Relaxed structures: Ta4CuGa

One point defect at a time was put into Ta4CuGa: Cu vacancy; Ta-on-Ga antisite; Ta vacancy. The perfect cell has 24 atoms. Its lattice was held, and the atoms relaxed.

A neutral Cu vacancy in Ta4CuGa (I422), 24-atom cell, relaxed in r2SCAN:
{"group": "I422", "cell": {"a": 8.841, "c": 10.03}, "sites": [["Cu", "2b", 0, 0, 0.5], ["Cu", "4d", 0, 0.5, 0.25], ["Ga", "4c", 0, 0.5, 0], ["Ga", "4e", 0, 0, 0.2494], ["Ta", "16k", 0.0922, 0.2478, 0.8758], ["Ta", "16k", 0.0953, 0.2496, 0.3761]]}

A neutral Cu vacancy in Ta4CuGa (I422), 24-atom cell, relaxed in PBEsol:
{"group": "I422", "cell": {"a": 8.787, "c": 9.991}, "sites": [["Cu", "2b", 0, 0, 0.5], ["Cu", "4d", 0, 0.5, 0.25], ["Ga", "4c", 0, 0.5, 0], ["Ga", "4e", 0, 0, 0.25], ["Ta", "16k", 0.0918, 0.2463, 0.8766], ["Ta", "16k", 0.0961, 0.2496, 0.3758]]}

A neutral Ta-on-Ga antisite in Ta4CuGa (I422), 24-atom cell, relaxed in r2SCAN:
{"group": "I422", "cell": {"a": 8.841, "c": 10.03}, "sites": [["Cu", "4c", 0, 0.5, 0], ["Cu", "4e", 0, 0, 0.2509], ["Ga", "2b", 0, 0, 0.5], ["Ga", "4d", 0, 0.5, 0.25], ["Ta", "2a", 0, 0, 0], ["Ta", "16k", 0.0904, 0.2503, 0.6242], ["Ta", "16k", 0.0974, 0.2567, 0.1277]]}

A neutral Ta-on-Ga antisite in Ta4CuGa (I422), 24-atom cell, relaxed in PBEsol:
{"group": "I422", "cell": {"a": 8.787, "c": 9.991}, "sites": [["Cu", "4c", 0, 0.5, 0], ["Cu", "4e", 0, 0, 0.2514], ["Ga", "2b", 0, 0, 0.5], ["Ga", "4d", 0, 0.5, 0.25], ["Ta", "2a", 0, 0, 0], ["Ta", "16k", 0.0909, 0.2503, 0.6238], ["Ta", "16k", 0.0976, 0.256, 0.1281]]}

A neutral Ta vacancy in Ta4CuGa (I422), 24-atom cell, relaxed in r2SCAN:
23
Lattice="0 -6.2516 5.0148 -6.2516 0 5.0148 0 -6.2516 -5.0148" pbc="T T T"
Ta -2.094 -7.18 -1.394
Ta -0.976 -4.133 -1.271
Cu -6.163 -6.252 0.01
Cu -0.057 -6.262 -0.005
Ga -3.1 -3.176 0.013
Ga -3.149 -9.179 0.076
Ta -5.287 -4.028 1.224
Ta -2.122 -11.499 1.254
Ta -0.902 -8.413 1.284
Ta -2.394 -5.52 1.254
Ta -1.016 -2.169 1.299
Ga -6.053 -6.275 2.432
Cu -3.126 -9.289 2.498
Ga -0.05 -6.226 2.495
Cu -3.136 -3.183 2.512
Ta -4.083 -11.487 3.65
Ta -5.296 -8.452 3.766
Ta -1.007 -4.102 3.779
Ta -5.327 -2.17 3.757
Ta -2.109 -7.208 3.872
Ta -4.054 -5.22 3.901
Ta -5.294 -4.141 6.223
Ta -4.125 -7.251 6.269

A neutral Ta vacancy in Ta4CuGa (I422), 24-atom cell, relaxed in PBEsol:
23
Lattice="0 -6.2135 4.9957 -6.2135 0 4.9957 0 -6.2135 -4.9957" pbc="T T T"
Ta -2.07 -7.131 -1.404
Ta -0.96 -4.118 -1.28
Cu -6.117 -6.214 0.005
Cu -0.06 -6.219 -0.002
Ga -3.067 -3.175 0.016
Ga -3.146 -9.082 0.085
Ta -2.098 -11.418 1.249
Ta -2.432 -5.539 1.249
Ta -5.255 -4.001 1.219
Ta -0.894 -8.361 1.279
Ta -1 -2.153 1.292
Ga -5.975 -6.252 2.413
Cu -3.108 -9.223 2.493
Ga -0.068 -6.174 2.482
Cu -3.113 -3.167 2.5
Ta -4.053 -11.424 3.625
Ta -5.307 -2.156 3.722
Ta -5.263 -8.414 3.771
Ta -1.012 -4.067 3.778
Ta -2.104 -7.16 3.868
Ta -4.024 -5.177 3.901
Ta -4.104 -7.211 6.245
Ta -5.26 -4.107 6.201
